Relaxed structures: P3121 AlPO4(10-10) on R-3c IrF3(01-12)

1 cell of AlPO4(10-10) on 2 of IrF3(01-12), with [1-210] along [2-1-10]; the film is strained by −0.1% and −1.8% in the plane and +0.2% along its normal. The learned potential PET-MAD placed the film on the substrate, for up to three pairs of terminations. DFT then relaxed up to 6 Å on each side of the interface, with the rest of the substrate held and the rest of the film rigid, and the same atoms of each slab alone.

The interface (15 Al, 72 F, 24 Ir, 60 O and 15 P atoms), relaxed in r2SCAN+rVV10:
186
Lattice="4.8882 0 0 0 10.6822 0 0 0 60.48" pbc="T T F"
F 3.962 2.572 7.451
F 3.962 7.913 7.451
F 0.706 0.537 8.441
F 0.706 5.879 8.441
F 1.525 3.2 8.464
F 1.525 8.541 8.464
Ir 4.795 2.254 9.141
Ir 2.336 4.909 9.138
Ir 4.795 7.595 9.141
Ir 2.336 10.25 9.138
F 3.151 1.306 9.77
F 4.015 3.982 9.773
F 3.151 6.647 9.77
F 4.015 9.323 9.773
F 0.826 1.972 10.954
F 1.572 4.66 10.954
F 0.826 7.313 10.954
F 1.572 10.001 10.954
F 4.098 0.012 12.113
F 3.241 2.683 12.117
F 4.098 5.354 12.113
F 3.241 8.024 12.117
Ir 0 1.739 12.761
Ir 2.449 4.412 12.756
Ir 0 7.08 12.761
Ir 2.449 9.753 12.756
F 1.655 0.795 13.402
F 0.789 3.466 13.402
F 1.655 6.136 13.402
F 0.789 8.807 13.402
F 4.023 1.518 14.563
F 3.309 4.189 14.563
F 4.023 6.859 14.563
F 3.309 9.53 14.563
F 1.655 2.24 15.724
F 0.789 4.911 15.724
F 1.655 7.582 15.724
F 0.789 10.252 15.724
Ir 0 1.301 16.36
Ir 2.444 3.972 16.36
Ir 0 6.642 16.36
Ir 2.444 9.313 16.36
F 3.234 0.362 16.997
F 4.099 3.032 16.997
F 3.234 5.703 16.997
F 4.099 8.373 16.997
F 0.865 1.084 18.157
F 1.579 3.755 18.157
F 0.865 6.425 18.157
F 1.579 9.096 18.157
F 3.234 1.807 19.318
F 4.099 4.477 19.318
F 3.234 7.148 19.318
F 4.099 9.818 19.318
Ir 0 0.867 19.954
Ir 2.444 3.538 19.954
Ir 0 6.208 19.954
Ir 2.444 8.879 19.954
F 0.789 2.599 20.591
F 1.655 5.269 20.591
F 0.789 7.94 20.591
F 1.655 10.61 20.591
F 4.023 0.651 21.752
F 3.309 3.321 21.752
F 4.023 5.992 21.752
F 3.309 8.662 21.752
F 1.655 1.373 22.912
F 0.789 4.044 22.912
F 1.655 6.714 22.912
F 0.789 9.385 22.912
Ir 4.887 0.433 23.552
Ir 2.451 3.096 23.555
Ir 4.882 5.769 23.556
Ir 2.44 8.453 23.552
F 4.102 2.165 24.195
F 3.232 4.831 24.187
F 4.094 7.499 24.19
F 3.235 10.177 24.194
F 0.85 0.243 25.341
F 1.574 8.3 25.337
F 1.629 2.852 25.374
F 0.839 5.474 25.358
F 3.243 6.213 26.466
F 4.147 8.88 26.526
F 3.246 0.915 26.587
F 4.08 3.592 26.558
Ir 2.485 7.931 27.136
Ir 2.425 2.653 27.194
Ir 0.004 5.341 27.167
Ir 0.036 10.613 27.172
F 0.759 1.715 27.799
F 1.64 4.386 27.85
F 0.839 7.026 27.796
F 1.702 9.663 27.773
F 3.282 7.394 28.807
O 4.252 10.259 29.021
F 3.042 2.522 29.141
O 1.527 0.38 30.107
P 0.092 10.594 30.307
Al 2.654 1.628 30.576
O 4.181 0.975 31.087
O 0.093 3.911 31.253
O 0.09 9.371 31.267
O 1.99 2.347 31.977
P 0.997 3.495 32.329
O 1.909 4.606 32.913
Al 0.443 9.47 32.924
O 2.108 10.023 33.124
O 0.224 2.91 33.593
O 0.203 8.022 33.771
O 4.327 0.112 34.061
O 4.334 5.704 34.214
Al 2.72 5.053 34.338
P 2.783 10.486 34.406
Al 0.402 1.665 34.717
P 0.303 6.836 34.74
O 2.056 1.033 34.936
O 1.749 6.41 34.947
O 2.749 9.372 35.431
O 2.782 3.776 35.565
O 4.665 7.327 36.091
O 4.564 2.12 36.244
P 3.678 3.279 36.701
Al 3.672 8.621 36.7
O 4.559 4.441 37.158
O 4.661 9.918 37.309
O 2.786 2.792 37.836
O 2.708 8 38.001
O 1.745 0.197 38.449
O 1.924 5.675 38.461
Al 0.316 5.057 38.645
P 0.313 10.399 38.651
Al 2.759 1.499 39.002
P 2.758 6.84 38.996
O 4.369 0.881 39.188
O 4.189 6.359 39.199
O 0.263 9.237 39.642
O 0.343 3.761 39.807
O 2.221 7.327 40.336
O 2.12 2.12 40.49
P 1.234 3.279 40.946
Al 1.227 8.621 40.945
O 2.115 4.441 41.404
O 2.217 9.918 41.555
O 0.342 2.792 42.082
O 0.264 8 42.246
O 4.189 0.197 42.694
O 4.369 5.675 42.707
Al 2.76 5.057 42.89
P 2.757 10.399 42.896
Al 0.315 1.499 43.248
P 0.314 6.84 43.241
O 1.925 0.881 43.433
O 1.745 6.359 43.445
O 2.707 9.237 43.888
O 2.787 3.761 44.053
O 4.665 7.327 44.582
O 4.564 2.12 44.735
P 3.678 3.279 45.192
Al 3.672 8.621 45.191
O 4.559 4.441 45.649
O 4.661 9.918 45.8
O 2.783 2.785 46.326
O 2.753 7.884 46.489
O 2.051 5.528 46.946
O 1.734 0.165 46.981
Al 0.401 4.898 47.157
P 0.293 10.393 47.162
P 2.778 6.75 47.491
Al 2.723 1.518 47.556
O 4.319 0.832 47.706
O 4.314 6.424 47.837
O 0.217 9.197 48.123
O 0.193 3.66 48.29
O 2.095 7.172 48.791
O 1.999 2.092 48.986
Al 0.421 7.733 48.968
P 0.959 3.085 49.553
O 1.829 4.334 49.975
O 0.077 2.562 50.59
O 4.79 7.685 50.558
Al 2.354 5.29 51.256
O 4.013 5.528 51.433
P 4.758 6.846 51.9
O 1.334 6.343 52.088
O 4.161 7.553 53.018

The strained slab of P3121 AlPO4(10-10) alone (15 Al, 60 O and 15 P atoms), relaxed in r2SCAN+rVV10:
90
Lattice="4.8882 0 0 0 10.6822 0 0 0 38.4" pbc="T T F"
O 4.519 9.603 7.206
O 3.925 1.156 8.345
P 4.712 10.479 8.344
O 1.296 0.186 8.695
Al 2.384 1.453 9.01
O 1.349 2.972 9.227
O 4.263 9.804 9.745
P 1.655 3.021 10.72
O 2.689 1.878 10.822
O 2.167 4.395 11.151
Al 0.218 9.529 11.158
O 1.88 10.016 11.48
O 0.461 2.683 11.673
O 0.079 8.015 11.973
O 4.158 0.082 12.425
O 4.343 5.668 12.478
Al 2.719 5.08 12.624
P 2.614 10.438 12.736
Al 0.293 1.562 12.968
P 0.258 6.866 12.961
O 1.721 6.445 13.097
O 1.901 0.931 13.389
O 2.636 9.267 13.702
O 2.754 3.78 13.812
O 4.638 7.328 14.335
O 4.537 2.122 14.488
P 3.65 3.281 14.944
Al 3.644 8.623 14.943
O 4.532 4.443 15.402
O 4.634 9.919 15.553
O 2.759 2.794 16.08
O 2.681 8.001 16.244
O 1.717 0.198 16.692
O 1.897 5.677 16.705
Al 0.289 5.059 16.889
P 0.286 10.4 16.894
Al 2.732 1.5 17.246
P 2.731 6.842 17.239
O 4.341 0.883 17.431
O 4.162 6.361 17.443
O 0.236 9.238 17.886
O 0.316 3.762 18.051
O 2.193 7.328 18.58
O 2.093 2.122 18.733
P 1.206 3.281 19.19
Al 1.2 8.623 19.189
O 2.088 4.443 19.647
O 2.19 9.919 19.798
O 0.315 2.794 20.325
O 0.237 8.001 20.49
O 4.161 0.198 20.938
O 4.341 5.677 20.951
Al 2.733 5.059 21.134
P 2.73 10.4 21.14
Al 0.288 1.5 21.492
P 0.286 6.842 21.485
O 1.897 0.883 21.677
O 1.718 6.361 21.688
O 2.68 9.238 22.132
O 2.76 3.762 22.297
O 4.638 7.328 22.825
O 4.537 2.122 22.979
P 3.65 3.281 23.435
Al 3.644 8.623 23.434
O 4.532 4.443 23.893
O 4.634 9.919 24.044
O 2.756 2.786 24.57
O 2.726 7.885 24.733
O 1.707 0.166 25.224
O 2.024 5.529 25.19
Al 0.374 4.9 25.401
P 0.266 10.394 25.406
P 2.751 6.751 25.735
Al 2.696 1.52 25.8
O 4.292 0.833 25.95
O 4.286 6.425 26.08
O 0.19 9.198 26.367
O 0.166 3.661 26.534
O 2.068 7.174 27.035
O 1.971 2.093 27.229
Al 0.394 7.734 27.212
P 0.932 3.086 27.797
O 1.802 4.335 28.218
O 0.049 2.563 28.834
O 4.763 7.687 28.802
Al 2.327 5.292 29.5
O 3.986 5.529 29.676
P 4.731 6.848 30.143
O 1.307 6.345 30.332
O 4.134 7.554 31.261
